Relaxed structures: Pnnm PtGe2(101) on P63/mmc InGaO3(10-10)

2 cells of PtGe2(101) on 2 of InGaO3(10-10), with [10-1] along [1-210]; the film is strained by +2.8% and −3.2% in the plane and +0.8% along its normal. The learned potential PET-MAD placed the film on the substrate, for up to three pairs of terminations. DFT then relaxed up to 6 Å on each side of the interface, with the rest of the substrate held and the rest of the film rigid, and the same atoms of each slab alone.

The interface (28 Ga, 40 Ge, 28 In, 84 O and 20 Pt atoms), relaxed in r2SCAN+rVV10:
200
Lattice="6.643 0 0 0 12.0271 0 0 0 46.08" pbc="T T F"
O 1.665 1.183 6.779
O 4.986 1.183 6.779
O 1.665 4.82 6.772
O 4.987 4.82 6.772
Ga 1.663 3.003 7.122
Ga 4.985 3.003 7.122
In 0.003 0.187 7.818
In 3.324 0.187 7.818
In 0.003 5.812 7.816
In 3.325 5.812 7.816
O -0.001 9.025 7.91
O 3.321 9.025 7.91
O 0.002 3.008 8.009
O 3.324 3.008 8.009
O 1.663 6.902 8.641
O 4.984 6.902 8.641
O 1.664 11.135 8.649
O 4.985 11.135 8.649
Ga 1.66 9.018 8.664
Ga 4.982 9.018 8.664
O 0.002 1.067 9.82
O 3.323 1.067 9.82
O 0.001 4.945 9.819
O 3.323 4.945 9.819
Ga 0 3.006 9.898
Ga 3.322 3.006 9.898
O 1.66 9.018 10.634
O 4.981 9.018 10.634
In 1.662 6.059 10.688
In 4.983 6.059 10.688
In 1.662 11.98 10.69
In 4.983 11.98 10.69
O 1.661 3.007 10.753
O 4.983 3.007 10.753
Ga 0 9.019 11.617
Ga 3.321 9.019 11.617
O 0.001 7.069 11.65
O 3.322 7.069 11.65
O 0.001 10.968 11.651
O 3.322 10.968 11.651
O 1.661 1.052 12.618
O 4.982 1.052 12.618
Ga 1.661 3.007 12.618
Ga 4.982 3.007 12.618
O 1.661 4.962 12.618
O 4.982 4.962 12.618
In 0 0 13.576
In 3.322 0 13.576
O 0 3.007 13.576
O 3.322 3.007 13.576
In 0 6.014 13.576
In 3.322 6.014 13.576
O 0 9.02 13.576
O 3.322 9.02 13.576
O 1.661 7.065 14.535
O 4.982 7.065 14.535
Ga 1.661 9.02 14.535
Ga 4.982 9.02 14.535
O 1.661 10.976 14.535
O 4.982 10.976 14.535
O 0 1.052 15.494
O 3.322 1.052 15.494
Ga 0 3.007 15.494
Ga 3.322 3.007 15.494
O 0 4.962 15.494
O 3.322 4.962 15.494
In 1.661 0 16.453
In 4.982 0 16.453
O 1.661 3.007 16.453
O 4.982 3.007 16.453
In 1.661 6.014 16.453
In 4.982 6.014 16.453
O 1.661 9.02 16.453
O 4.982 9.02 16.453
O 0 7.065 17.412
O 3.322 7.065 17.412
Ga 0 9.02 17.412
Ga 3.322 9.02 17.412
O 0 10.976 17.412
O 3.322 10.976 17.412
O 1.661 1.052 18.371
O 4.982 1.052 18.371
Ga 1.661 3.007 18.371
Ga 4.982 3.007 18.371
O 1.661 4.962 18.371
O 4.982 4.962 18.371
In 0 0 19.329
In 3.322 0 19.329
O 0 3.007 19.329
O 3.322 3.007 19.329
In 0 6.014 19.329
In 3.322 6.014 19.329
O 0 9.02 19.329
O 3.322 9.02 19.329
O 1.661 7.065 20.288
O 4.982 7.065 20.288
Ga 1.661 9.02 20.288
Ga 4.982 9.02 20.288
O 1.661 10.976 20.288
O 4.982 10.976 20.288
O 0.029 1.05 21.235
O 3.316 4.974 21.238
O 3.306 1.053 21.251
Ga 0.013 3.007 21.254
Ga 3.321 3.019 21.251
O 0.015 4.977 21.265
In 4.996 0.036 22.189
O 4.989 2.967 22.168
O 1.668 3.051 22.224
In 1.674 6.023 22.22
In 4.985 6.021 22.187
O 1.666 9.019 22.217
O 5.006 8.997 22.177
In 1.664 12.011 22.197
O 3.326 7.129 23.101
Ga 3.37 9.095 23.105
O 6.642 10.911 23.085
Ga 6.625 8.955 23.163
O 3.341 11.042 23.218
O 0.01 7.008 23.289
O 4.805 4.954 24.025
O 1.503 1.026 24.121
O 5.161 1.018 24.118
Ga 4.982 2.994 24.11
Ga 1.678 3.001 24.151
O 1.854 5.036 24.23
O 3.333 2.66 24.949
O 0.006 3.322 24.936
In 3.387 6.256 25.04
O 3.512 8.94 25.006
In 0.031 11.816 25.016
In 3.324 0.385 25.084
In 6.642 5.528 25.075
O 6.558 9.183 25.104
Ga 1.737 9.168 25.753
O 1.795 11.005 25.975
O 1.78 7.312 26.126
O 5.137 6.379 26.226
Ga 4.952 9.249 26.25
O 4.925 11.246 26.151
Ge 5.112 0.046 27.937
Ge 1.751 1.674 28.043
Ge 5.168 6.13 28.073
Ge 1.945 7.447 28.057
Pt 4.096 2.288 28.263
Pt 0.849 11.438 28.373
Pt 0.837 5.335 28.549
Pt 4.269 8.407 28.503
Ge 6.434 3.107 28.64
Ge 3.235 4.582 28.693
Ge 0.062 9.111 28.724
Ge 3.285 10.672 28.871
Ge 0.157 0.102 30.603
Ge 3.478 1.64 30.589
Ge 3.431 7.638 30.732
Ge 0.107 6.097 30.752
Pt 5.85 8.407 31.009
Pt 5.855 2.353 31.087
Pt 2.534 5.338 31.084
Pt 2.532 11.396 31.123
Ge 1.586 3.069 31.445
Ge 4.898 4.609 31.503
Ge 1.591 9.121 31.519
Ge 4.925 10.676 31.49
Ge 1.471 0.11 33.251
Ge 4.827 1.635 33.275
Ge 1.471 6.124 33.251
Ge 4.827 7.649 33.275
Pt 0.576 2.378 33.709
Pt 3.897 5.381 33.71
Pt 0.576 8.392 33.709
Pt 3.897 11.395 33.71
Ge 2.968 3.115 34.138
Ge 2.968 9.129 34.138
Ge 6.32 4.641 34.163
Ge 6.32 10.655 34.163
Ge 2.938 0.117 35.942
Ge 2.938 6.131 35.942
Ge 6.264 1.625 35.952
Ge 6.264 7.638 35.952
Pt 1.988 2.366 36.355
Pt 5.307 5.392 36.355
Pt 1.988 8.38 36.355
Pt 5.307 11.405 36.355
Ge 4.392 3.111 36.689
Ge 1.074 4.644 36.695
Ge 4.392 9.125 36.689
Ge 1.074 10.658 36.695
Ge 4.476 0.129 38.725
Ge 1.159 1.603 38.73
Ge 4.476 6.143 38.725
Ge 1.159 7.617 38.73
Pt 3.528 2.413 38.891
Pt 0.206 5.331 38.895
Pt 3.528 8.427 38.891
Pt 0.206 11.344 38.895
Ge 2.5 4.614 39.25
Ge 2.5 10.627 39.25
Ge 5.82 3.131 39.25
Ge 5.82 9.145 39.25

The strained slab of Pnnm PtGe2(101) alone (40 Ge and 20 Pt atoms), relaxed in r2SCAN+rVV10:
60
Lattice="6.643 0 0 0 12.0271 0 0 0 24" pbc="T T F"
Pt 2.981 2.392 6.618
Pt 6.303 5.403 6.619
Pt 2.981 8.405 6.618
Pt 6.303 11.416 6.619
Ge 3.93 0.075 6.712
Ge 0.608 1.708 6.705
Ge 3.929 6.088 6.712
Ge 0.608 7.722 6.705
Ge 5.304 3.159 6.766
Ge 1.984 4.638 6.766
Ge 5.304 9.172 6.766
Ge 1.984 10.651 6.766
Ge 0.282 0.087 8.925
Ge 3.61 1.703 8.931
Ge 0.282 6.101 8.925
Ge 3.61 7.717 8.931
Pt 6.026 2.412 9.242
Pt 2.705 5.396 9.245
Pt 6.026 8.425 9.242
Pt 2.705 11.409 9.245
Ge 1.749 3.151 9.686
Ge 5.071 4.653 9.7
Ge 1.749 9.165 9.686
Ge 5.071 10.667 9.7
Ge 1.644 0.132 11.442
Ge 1.644 6.146 11.442
Ge 5 1.657 11.466
Ge 5 7.671 11.466
Pt 0.749 2.4 11.9
Pt 4.069 5.403 11.901
Pt 0.749 8.414 11.9
Pt 4.069 11.417 11.901
Ge 3.141 3.137 12.329
Ge 3.141 9.151 12.329
Ge 6.493 4.663 12.355
Ge 6.493 10.677 12.355
Ge 3.111 0.14 14.133
Ge 6.437 1.647 14.143
Ge 3.111 6.153 14.133
Ge 6.437 7.66 14.143
Pt 2.161 2.388 14.546
Pt 5.48 5.414 14.546
Pt 2.161 8.402 14.546
Pt 5.48 11.427 14.546
Ge 4.565 3.133 14.88
Ge 1.247 4.666 14.886
Ge 4.565 9.147 14.88
Ge 1.247 10.68 14.886
Ge 4.649 0.151 16.916
Ge 1.331 1.625 16.921
Ge 4.649 6.165 16.916
Ge 1.331 7.639 16.921
Pt 3.701 2.436 17.082
Pt 0.379 5.353 17.087
Pt 3.701 8.449 17.082
Pt 0.379 11.366 17.087
Ge 5.992 3.153 17.441
Ge 2.673 4.636 17.441
Ge 5.992 9.167 17.441
Ge 2.673 10.649 17.441
